Relaxed surfaces of LaPtSn (Pnma)

Miller indices refer to the conventional cell with roughly a = 7.5 Å, b = 4.7 Å, c = 8.1 Å. A slab's termination, or an adsorbate's site, needn't be the most stable one. Unless it was free, the lattice is the bulk crystal's, which may come from another functional.

A (101) slab with C added as an adsorbate (CLa16Pt16Sn16), relaxed in RPBE with the first 30 atoms held:
49
Lattice="9.4993 0 0 0 11.2644 0 0 0 24.8561" pbc="T T F"
La 1.187 7.606 6.729
La 5.937 7.606 6.729
La 3.562 1.924 6.794
La 8.312 1.924 6.794
Sn 3.562 5.396 6.834
Sn 8.312 5.396 6.834
Sn 3.562 9.82 7.222
Sn 8.312 9.82 7.222
Pt 1.187 11.116 7.238
Pt 5.937 11.116 7.238
Pt 1.187 4.388 7.741
Pt 5.937 4.388 7.741
Sn 1.187 1.911 8.986
Sn 5.937 1.911 8.986
Pt 3.562 7.673 9.05
Pt 8.312 7.673 9.05
Sn 1.187 6.474 9.832
Sn 5.937 6.474 9.832
La 3.562 4.157 9.997
La 8.312 4.157 9.997
La 1.187 9.923 9.99
La 5.937 9.923 9.99
Pt 3.562 1.084 10.191
Pt 8.312 1.084 10.191
Pt 1.187 4.925 12.165
Pt 5.937 4.925 12.165
La 1.187 1.851 12.359
La 5.937 1.851 12.359
La 3.562 7.349 12.366
La 8.312 7.349 12.366
Sn 8.312 10.775 12.509
Sn 3.562 10.844 12.61
Sn 3.562 4.095 13.277
Pt 1.184 9.559 13.328
Pt 5.94 9.559 13.328
Sn 8.312 4.086 13.404
Pt 8.312 1.549 14.555
Pt 3.562 1.751 14.719
Sn 1.235 7.31 15.013
Sn 5.89 7.31 15.013
Pt 3.562 6.007 15.197
Pt 8.312 6.157 15.189
Sn 1.187 0.526 15.479
Sn 5.937 0.526 15.479
C 3.562 3.793 15.612
La 3.562 9.552 15.618
La 8.312 9.551 15.565
La 1.157 3.964 15.737
La 5.968 3.964 15.737

A (101) slab with C added as an adsorbate (CLa16Pt16Sn16), relaxed in RPBE with the first 30 atoms held:
49
Lattice="9.4993 0 0 0 11.2644 0 0 0 24.8561" pbc="T T F"
La 1.187 7.606 6.729
La 5.937 7.606 6.729
La 3.562 1.924 6.794
La 8.312 1.924 6.794
Sn 3.562 5.396 6.834
Sn 8.312 5.396 6.834
Sn 3.562 9.82 7.222
Sn 8.312 9.82 7.222
Pt 1.187 11.116 7.238
Pt 5.937 11.116 7.238
Pt 1.187 4.388 7.741
Pt 5.937 4.388 7.741
Sn 1.187 1.911 8.986
Sn 5.937 1.911 8.986
Pt 3.562 7.673 9.05
Pt 8.312 7.673 9.05
Sn 1.187 6.474 9.832
Sn 5.937 6.474 9.832
La 3.562 4.157 9.997
La 8.312 4.157 9.997
La 1.187 9.923 9.99
La 5.937 9.923 9.99
Pt 3.562 1.084 10.191
Pt 8.312 1.084 10.191
Pt 1.187 4.925 12.165
Pt 5.937 4.925 12.165
La 1.187 1.851 12.359
La 5.937 1.851 12.359
La 3.562 7.349 12.366
La 8.312 7.349 12.366
Sn 3.564 10.793 12.544
Sn 8.311 10.793 12.544
Pt 5.937 9.558 13.238
Sn 3.562 4.11 13.387
Sn 8.312 4.11 13.387
Pt 1.188 9.661 13.379
Pt 3.559 1.622 14.615
Pt 8.316 1.622 14.615
Sn 5.937 7.343 14.909
Pt 3.529 6.195 15.149
Pt 8.346 6.196 15.149
Sn 1.188 7.466 15.198
Sn 1.188 0.656 15.571
Sn 5.937 0.715 15.617
La 1.187 4.093 15.565
La 5.937 4.109 15.573
La 3.637 9.649 15.697
La 8.238 9.648 15.697
C 1.187 9.684 15.665

A (101) slab with CH3 added as an adsorbate (CH3La16Pt16Sn16), relaxed in RPBE with the first 30 atoms held:
52
Lattice="9.4993 0 0 0 11.2644 0 0 0 24.8561" pbc="T T F"
La 1.187 7.606 6.729
La 5.937 7.606 6.729
La 3.562 1.924 6.794
La 8.312 1.924 6.794
Sn 3.562 5.396 6.834
Sn 8.312 5.396 6.834
Sn 3.562 9.82 7.222
Sn 8.312 9.82 7.222
Pt 1.187 11.116 7.238
Pt 5.937 11.116 7.238
Pt 1.187 4.388 7.741
Pt 5.937 4.388 7.741
Sn 1.187 1.911 8.986
Sn 5.937 1.911 8.986
Pt 3.562 7.673 9.05
Pt 8.312 7.673 9.05
Sn 1.187 6.474 9.832
Sn 5.937 6.474 9.832
La 3.562 4.157 9.997
La 8.312 4.157 9.997
La 1.187 9.923 9.99
La 5.937 9.923 9.99
Pt 3.562 1.084 10.191
Pt 8.312 1.084 10.191
Pt 1.187 4.925 12.165
Pt 5.937 4.925 12.165
La 1.187 1.851 12.359
La 5.937 1.851 12.359
La 3.562 7.349 12.366
La 8.312 7.349 12.366
Sn 3.567 10.799 12.483
Sn 8.307 10.798 12.482
Pt 1.188 9.483 13.136
Pt 5.937 9.607 13.31
Sn 3.554 4.103 13.382
Sn 8.32 4.103 13.381
Pt 3.561 1.609 14.587
Pt 8.3 1.607 14.583
Pt 3.597 6.189 15.113
Pt 8.271 6.189 15.113
Sn 1.185 7.452 15.088
Sn 5.934 7.545 15.202
Sn 5.932 0.615 15.535
La 5.937 4.13 15.562
La 1.188 4.159 15.647
La 3.46 9.747 15.557
La 8.405 9.746 15.557
Sn 1.181 0.913 15.86
C 1.162 2.395 17.769
H 0.248 2.997 17.947
H 2.07 2.998 17.975
H 1.152 1.61 18.536

A (101) slab with CH3 added as an adsorbate (CH3La16Pt16Sn16), relaxed in RPBE with the first 30 atoms held:
52
Lattice="9.4993 0 0 0 11.2644 0 0 0 24.8561" pbc="T T F"
La 1.187 7.606 6.729
La 5.937 7.606 6.729
La 3.562 1.924 6.794
La 8.312 1.924 6.794
Sn 3.562 5.396 6.834
Sn 8.312 5.396 6.834
Sn 3.562 9.82 7.222
Sn 8.312 9.82 7.222
Pt 1.187 11.116 7.238
Pt 5.937 11.116 7.238
Pt 1.187 4.388 7.741
Pt 5.937 4.388 7.741
Sn 1.187 1.911 8.986
Sn 5.937 1.911 8.986
Pt 3.562 7.673 9.05
Pt 8.312 7.673 9.05
Sn 1.187 6.474 9.832
Sn 5.937 6.474 9.832
La 3.562 4.157 9.997
La 8.312 4.157 9.997
La 1.187 9.923 9.99
La 5.937 9.923 9.99
Pt 3.562 1.084 10.191
Pt 8.312 1.084 10.191
Pt 1.187 4.925 12.165
Pt 5.937 4.925 12.165
La 1.187 1.851 12.359
La 5.937 1.851 12.359
La 3.562 7.349 12.366
La 8.312 7.349 12.366
Sn 3.561 10.782 12.519
Sn 8.313 10.782 12.52
Pt 1.187 9.581 13.3
Pt 5.937 9.599 13.32
Sn 3.519 4.078 13.408
Sn 8.355 4.079 13.406
Pt 3.57 1.573 14.586
Pt 8.304 1.573 14.586
Sn 1.188 7.4 15.04
Pt 3.578 6.163 15.101
Pt 8.297 6.164 15.1
Sn 5.937 7.455 15.155
Sn 1.187 0.53 15.441
Sn 5.937 0.593 15.524
La 5.938 4.083 15.564
La 3.579 9.629 15.643
La 8.295 9.629 15.643
La 1.185 4.033 15.9
C 1.164 4.035 18.404
H 1.613 3.106 18.805
H 0.135 4.092 18.81
H 1.723 4.883 18.841
